Relaxed surfaces of RhZn (Pm-3m)

Miller indices refer to the conventional cell with roughly a = 3.0 Å. A slab's termination, or an adsorbate's site, needn't be the most stable one. Unless it was free, the lattice is the bulk crystal's, which may come from another functional.

A (110) slab with C added as an adsorbate (CRh8Zn8), relaxed in RPBE with the first 8 atoms held:
17
Lattice="3.0455 4.3071 0 -3.0455 4.3071 0 0 0 20.8006" pbc="T T F"
Zn -1.523 4.307 5.831
Zn 1.523 4.307 5.831
Rh 0 2.154 6.035
Rh 0 6.461 6.035
Rh 0 0 8.026
Rh 0 4.307 8.026
Zn -1.523 2.154 8.137
Zn 1.523 2.154 8.137
Zn -1.523 4.307 10.122
Zn 1.523 4.307 10.146
Rh 0 2.154 10.313
Rh 0 6.461 10.313
Rh 0.02 4.307 12.378
Rh 3.025 4.307 12.378
Zn -1.523 2.208 12.499
Zn -1.523 6.406 12.499
C 1.523 4.307 13.424

A (110) slab with C added as an adsorbate (CRh8Zn8), relaxed in RPBE with the first 8 atoms held:
17
Lattice="3.0455 4.3071 0 -3.0455 4.3071 0 0 0 20.8006" pbc="T T F"
Zn -1.523 4.307 5.831
Zn 1.523 4.307 5.831
Rh 0 2.154 6.035
Rh 0 6.461 6.035
Rh 0 0 8.026
Rh 0 4.307 8.026
Zn -1.523 2.154 8.137
Zn 1.523 2.154 8.137
Rh 0 2.154 10.245
Zn -1.523 4.307 10.15
Zn 1.523 4.307 10.15
Rh 0 6.461 10.37
C 0 2.154 12.177
Rh 0 0.226 12.324
Rh 0 4.081 12.324
Zn -1.178 6.461 12.925
Zn 1.178 6.461 12.925

A (110) slab with CH3 added as an adsorbate (CH3Rh8Zn8), relaxed in RPBE with the first 8 atoms held:
20
Lattice="3.0455 4.3071 0 -3.0455 4.3071 0 0 0 20.8006" pbc="T T F"
Zn -1.523 4.307 5.831
Zn 1.523 4.307 5.831
Rh 0 2.154 6.035
Rh 0 6.461 6.035
Rh 0 0 8.026
Rh 0 4.307 8.026
Zn -1.523 2.154 8.137
Zn 1.523 2.154 8.137
Zn -1.492 4.295 10.175
Zn 1.492 4.295 10.175
Rh 0 2.13 10.27
Rh 0 6.458 10.259
Rh 0 8.598 12.235
Rh 0 4.264 12.438
Zn -1.505 6.434 12.423
Zn 1.505 6.434 12.423
C 0 4.225 14.561
H 0 3.192 14.932
H -0.899 4.739 14.929
H 0.899 4.739 14.929

A (110) slab with CH3 added as an adsorbate (CH3Rh8Zn8), relaxed in RPBE with the first 8 atoms held:
20
Lattice="3.0455 4.3071 0 -3.0455 4.3071 0 0 0 20.8006" pbc="T T F"
Zn -1.523 4.307 5.831
Zn 1.523 4.307 5.831
Rh 0 2.154 6.035
Rh 0 6.461 6.035
Rh 0 0 8.026
Rh 0 4.307 8.026
Zn -1.523 2.154 8.137
Zn 1.523 2.154 8.137
Rh -0.001 2.16 10.236
Zn -1.523 4.31 10.216
Zn 1.523 4.317 10.198
Rh 0.001 6.467 10.236
Zn -1.523 2.207 12.382
Rh 0.091 4.26 12.396
Rh 2.955 4.26 12.396
Zn -1.523 6.321 12.351
C 1.523 3.978 14.13
H 0.636 4.565 14.479
H 2.41 4.565 14.479
H 1.523 3.017 14.657
